Relaxed structures: Mo(110) on Ga-ended Ti2GaC(0001) (211 MAX structure)

The metal film is strained to fit the substrate, and the learned potential PET-MAD placed it. DFT then relaxed the substrate's upper half and the film's two nearest planes, with the rest of the film rigid.

The substrate's slab alone (10 C, 10 Ga and 20 Ti atoms), relaxed in r2SCAN+rVV10:
40
Lattice="0 5.3021 0 -7.6529 2.6511 0 0 0 31.1579" pbc="T T F"
Ti -1.531 0.883 5.5
Ti -6.123 3.534 5.5
Ti -3.062 3.534 5.5
Ti -0.001 3.534 5.5
Ti -4.592 6.185 5.5
C -4.593 2.651 6.615
C -1.532 2.651 6.615
C -6.124 5.302 6.615
C -3.062 5.302 6.615
C -0.001 5.302 6.615
Ti -3.062 1.767 7.781
Ti -0.001 1.767 7.781
Ti -4.593 4.419 7.781
Ti -1.532 4.418 7.781
Ti -6.123 7.069 7.781
Ga -1.531 0.884 9.956
Ga -6.122 3.535 9.956
Ga -3.061 3.535 9.956
Ga 0 3.535 9.956
Ga -4.592 6.186 9.956
Ti -3.061 1.767 12.141
Ti 0 1.767 12.141
Ti -4.592 4.418 12.141
Ti -1.531 4.418 12.141
Ti -6.122 7.069 12.141
C 0 0 13.272
C -4.592 2.651 13.272
C -1.53 2.651 13.272
C -6.122 5.302 13.272
C -3.061 5.302 13.272
Ti -1.53 0.883 14.435
Ti -6.122 3.534 14.435
Ti -3.061 3.534 14.435
Ti 0 3.534 14.435
Ti -4.591 6.185 14.435
Ga -3.062 1.767 16.573
Ga -0.001 1.767 16.573
Ga -4.593 4.418 16.573
Ga -1.531 4.418 16.573
Ga -6.123 7.069 16.573

The strained film alone (24 Mo atoms), relaxed in r2SCAN+rVV10:
24
Lattice="0 5.3021 0 -7.6529 2.6511 0 0 0 31.1579" pbc="T T F"
Mo -3.157 1.426 18.863
Mo -0.606 2.31 18.863
Mo -5.708 3.193 18.863
Mo -3.157 4.077 18.863
Mo -0.606 4.961 18.863
Mo -5.708 5.844 18.863
Mo -4.435 2.311 21.038
Mo -1.884 3.195 21.038
Mo -6.986 4.079 21.038
Mo -4.435 4.962 21.038
Mo -1.884 5.846 21.038
Mo -6.986 6.73 21.038
Mo -3.159 1.43 23.291
Mo -0.608 2.313 23.291
Mo -5.71 3.197 23.291
Mo -3.159 4.081 23.291
Mo -0.608 4.964 23.291
Mo -5.71 5.848 23.291
Mo -4.434 2.313 25.514
Mo -1.883 3.197 25.514
Mo -6.985 4.081 25.514
Mo -4.434 4.964 25.514
Mo -1.883 5.848 25.514
Mo -6.985 6.732 25.514
